Relaxed structures: Fm-3m Ag(100) on P-6m2 MoP(10-11)

8 cells of Ag(100) on 5 of MoP(10-11), with [010] along [10-1-2]; the film is strained by +3.7% and −1.1% in the plane and −1.4% along its normal. The learned potential PET-MAD placed the film on the substrate, for up to three pairs of terminations. DFT then relaxed up to 6 Å on each side of the interface, with the rest of the substrate held and the rest of the film rigid, and the same atoms of each slab alone.

The interface (Ag48Mo30P30), relaxed in r2SCAN+rVV10:
108
Lattice="0 8.4695 0 -8.073 4.2347 0 0 0 38.4" pbc="T T F"
P -0.002 1.174 7.665
P -4.846 5.409 7.665
P -1.617 5.409 7.665
P -6.461 9.643 7.665
P -3.232 9.643 7.665
Mo -6.46 3.618 8.175
Mo -3.231 3.618 8.175
Mo -0.002 3.618 8.175
Mo -4.846 7.853 8.175
Mo -1.617 7.853 8.175
P -4.847 2.971 9.806
P -1.617 2.971 9.806
P -6.461 7.205 9.806
P -3.232 7.205 9.806
P -0.003 7.205 9.806
Mo -0.002 1.138 10.166
Mo -4.846 5.373 10.166
Mo -1.617 5.373 10.166
Mo -6.46 9.608 10.166
Mo -3.231 9.608 10.166
P -6.461 4.771 11.898
P -3.232 4.771 11.898
P -0.003 4.771 11.898
P -4.847 9.005 11.898
P -1.617 9.005 11.898
Mo -4.845 2.959 12.256
Mo -1.616 2.959 12.256
Mo -6.46 7.194 12.256
Mo -3.23 7.194 12.256
Mo -0.001 7.194 12.256
P -3.233 2.359 14.013
P -0.003 2.36 14.014
P -4.847 6.599 14.012
P -1.617 6.605 14.011
P -6.462 10.834 14.01
Mo -6.465 4.785 14.337
Mo -3.232 4.787 14.326
Mo -0.004 4.787 14.328
Mo -4.845 9.019 14.338
Mo -1.619 9.018 14.349
P -1.621 4.167 16.044
P -4.847 4.178 16.058
P -6.466 8.41 16.062
P -3.238 8.425 16.116
P -0.001 8.429 16.113
Mo -3.234 2.37 16.44
Mo 0 2.374 16.444
Mo -4.844 6.615 16.446
Mo -6.466 10.847 16.443
Mo -1.617 6.619 16.454
P -3.197 5.982 18.295
P -0.038 5.978 18.285
P -4.896 10.2 18.337
P -1.607 1.7 18.415
Mo -4.769 4.146 18.388
Mo -1.623 4.094 18.369
P -6.402 5.97 18.363
Mo -6.548 8.382 18.394
Mo -3.287 8.42 18.482
Mo -8.014 12.651 18.475
Ag -3.564 2.362 20.558
Ag -7.744 6.598 20.569
Ag -3.645 6.333 20.73
Ag -7.667 10.562 20.722
Ag -5.919 4.311 20.83
Ag -5.391 8.547 20.836
Ag -1.611 8.482 20.79
Ag -1.627 4.359 21.048
Ag -5.636 10.652 22.748
Ag -1.618 2.158 22.765
Ag -7.743 4.311 22.814
Ag -3.753 4.294 22.753
Ag -5.68 6.415 22.753
Ag -1.619 6.455 22.841
Ag -7.567 8.533 22.753
Ag -3.561 8.549 22.812
Ag -1.621 4.293 24.737
Ag -3.641 2.198 24.771
Ag -5.683 4.299 24.794
Ag -7.675 6.434 24.776
Ag -3.655 6.395 24.779
Ag -5.626 8.532 24.791
Ag -1.618 8.543 24.845
Ag -7.657 10.631 24.776
Ag -1.62 2.18 26.805
Ag -7.675 4.297 26.805
Ag -3.638 4.297 26.805
Ag -5.656 6.415 26.805
Ag -1.62 6.415 26.805
Ag -7.675 8.532 26.805
Ag -3.638 8.532 26.805
Ag -5.656 10.649 26.805
Ag -3.641 2.177 28.824
Ag -5.659 4.294 28.824
Ag -1.623 4.294 28.824
Ag -7.677 6.412 28.824
Ag -3.641 6.412 28.824
Ag -5.659 8.529 28.824
Ag -1.623 8.529 28.824
Ag -7.677 10.646 28.824
Ag -1.624 2.179 30.796
Ag -7.678 4.296 30.796
Ag -3.642 4.296 30.796
Ag -5.66 6.414 30.796
Ag -1.624 6.414 30.796
Ag -7.678 8.531 30.796
Ag -3.642 8.531 30.796
Ag -5.66 10.648 30.796

The strained slab of Fm-3m Ag(100) alone (Ag48), relaxed in r2SCAN+rVV10:
48
Lattice="0 8.4695 0 -8.073 4.2347 0 0 0 23.04" pbc="T T F"
Ag -3.636 2.151 6.524
Ag -5.654 4.269 6.524
Ag -1.618 4.269 6.524
Ag -7.673 6.386 6.524
Ag -3.636 6.386 6.524
Ag -5.654 8.504 6.524
Ag -1.618 8.504 6.524
Ag -7.673 10.621 6.524
Ag -1.616 2.15 8.496
Ag -7.671 4.268 8.496
Ag -3.635 4.268 8.496
Ag -5.653 6.385 8.496
Ag -1.616 6.385 8.496
Ag -7.671 8.502 8.496
Ag -3.635 8.502 8.496
Ag -5.653 10.62 8.496
Ag -3.633 2.15 10.515
Ag -5.651 4.267 10.515
Ag -1.615 4.267 10.515
Ag -7.669 6.384 10.515
Ag -3.633 6.384 10.515
Ag -5.651 8.502 10.515
Ag -1.615 8.502 10.515
Ag -7.669 10.619 10.515
Ag -1.613 2.15 12.525
Ag -7.668 4.268 12.525
Ag -3.631 4.268 12.525
Ag -5.649 6.385 12.525
Ag -1.613 6.385 12.525
Ag -7.668 8.502 12.525
Ag -3.631 8.502 12.525
Ag -5.649 10.62 12.525
Ag -3.634 2.147 14.544
Ag -5.652 4.265 14.544
Ag -1.616 4.265 14.544
Ag -7.671 6.382 14.544
Ag -3.634 6.382 14.544
Ag -5.652 8.499 14.544
Ag -1.616 8.499 14.544
Ag -7.671 10.617 14.544
Ag -1.617 2.149 16.516
Ag -7.672 4.267 16.516
Ag -3.635 4.267 16.516
Ag -5.654 6.384 16.516
Ag -1.617 6.384 16.516
Ag -7.672 8.501 16.516
Ag -3.635 8.501 16.516
Ag -5.654 10.619 16.516
